Relaxed crystal structures

LiCo2O3 (P-1), relaxed in r2SCAN+U:
{"group": "P-1", "cell": {"a": 5.007, "b": 5.121, "c": 5.178, "alpha": 100.04, "beta": 100.78, "gamma": 118.67}, "sites": [["Li", "2i", 0.1701, 0.8352, 0.4961], ["Co", "1a", 0, 0, 0], ["Co", "1h", 0.5, 0.5, 0.5], ["Co", "2i", 0.3342, 0.6757, 0.9992], ["O", "2i", 0.0745, 0.422, 0.2324], ["O", "2i", 0.2754, 0.2656, 0.7615], ["O", "2i", 0.4283, 0.0909, 0.2415]]}

Na4Co3Mn2O10 (P-1), relaxed in r2SCAN+U:
{"group": "P-1", "cell": {"a": 5.006, "b": 7.606, "c": 5.609, "alpha": 78.1, "beta": 81.08, "gamma": 108.7}, "sites": [["Co", "1a", 0, 0, 0], ["Co", "2i", 0.2004, 0.401, 0.0047], ["Mn", "2i", 0.3972, 0.7972, -0.003], ["Na", "2i", 0.1773, 0.8807, 0.5016], ["Na", "2i", 0.4075, 0.314, 0.5051], ["O", "2i", 0.5881, 0.9571, 0.1992], ["O", "2i", 0.2365, 0.1731, 0.2029], ["O", "2i", 0.0163, 0.7573, 0.1785], ["O", "2i", 0.4209, 0.5652, 0.1827], ["O", "2i", 0.8143, 0.3608, 0.1859]]}

Na4Co3Ti2O10 (P-1), relaxed in r2SCAN+U:
{"group": "P-1", "cell": {"a": 5.073, "b": 7.713, "c": 5.668, "alpha": 77.93, "beta": 81.64, "gamma": 109.18}, "sites": [["Co", "1a", 0, 0, 0], ["Co", "2i", 0.1997, 0.4013, 0.0048], ["Ti", "2i", 0.3984, 0.7951, 0.0003], ["Na", "2i", 0.1735, 0.8795, 0.505], ["Na", "2i", 0.4076, 0.3138, 0.5027], ["O", "2i", 0.5775, 0.9553, 0.2104], ["O", "2i", 0.2279, 0.1713, 0.2035], ["O", "2i", 0.011, 0.7574, 0.1788], ["O", "2i", 0.427, 0.5613, 0.1852], ["O", "2i", 0.8216, 0.3644, 0.1864]]}

Na5Co3Mn2O10 (C2/m), relaxed in r2SCAN+U:
{"group": "C2/m", "cell": {"a": 5.137, "b": 15.125, "c": 5.546, "beta": 107.9}, "sites": [["Co", "2a", 0, 0, 0], ["Co", "4g", 0, 0.4017, 0], ["Mn", "4g", 0, 0.1996, 0], ["Na", "2d", 0, 0.5, 0.5], ["Na", "4h", 0, 0.3014, 0.5], ["Na", "4h", 0, 0.1007, 0.5], ["O", "4i", 0.7533, 0, 0.2066], ["O", "8j", 0.2154, 0.1083, 0.201], ["O", "8j", 0.2444, 0.2929, 0.194]]}

Li3Co5O8 (R-3m), relaxed in r2SCAN+U:
{"group": "R-3m", "cell": {"a": 5.756, "c": 14.304}, "sites": [["Co", "3a", 0, 0, 0], ["Co", "3b", 0, 0, 0.5], ["Co", "9e", 0.5, 0, 0], ["Li", "9d", 0.5, 0, 0.5], ["O", "6c", 0, 0, 0.2612], ["O", "18h", 0.1754, 0.8246, 0.0744]]}

Co3MnO6 (R3), relaxed in r2SCAN+U:
{"group": "R3", "cell": {"a": 4.882, "c": 13.274}, "sites": [["Co", "3a", 0, 0, 0.353], ["Co", "3a", 0, 0, 0.6415], ["Co", "3a", 0, 0, 0.8363], ["Mn", "3a", 0, 0, 0.148], ["O", "9b", 0.3093, -0.0054, 0.2378], ["O", "9b", 0.6906, 0.973, 0.7433]]}
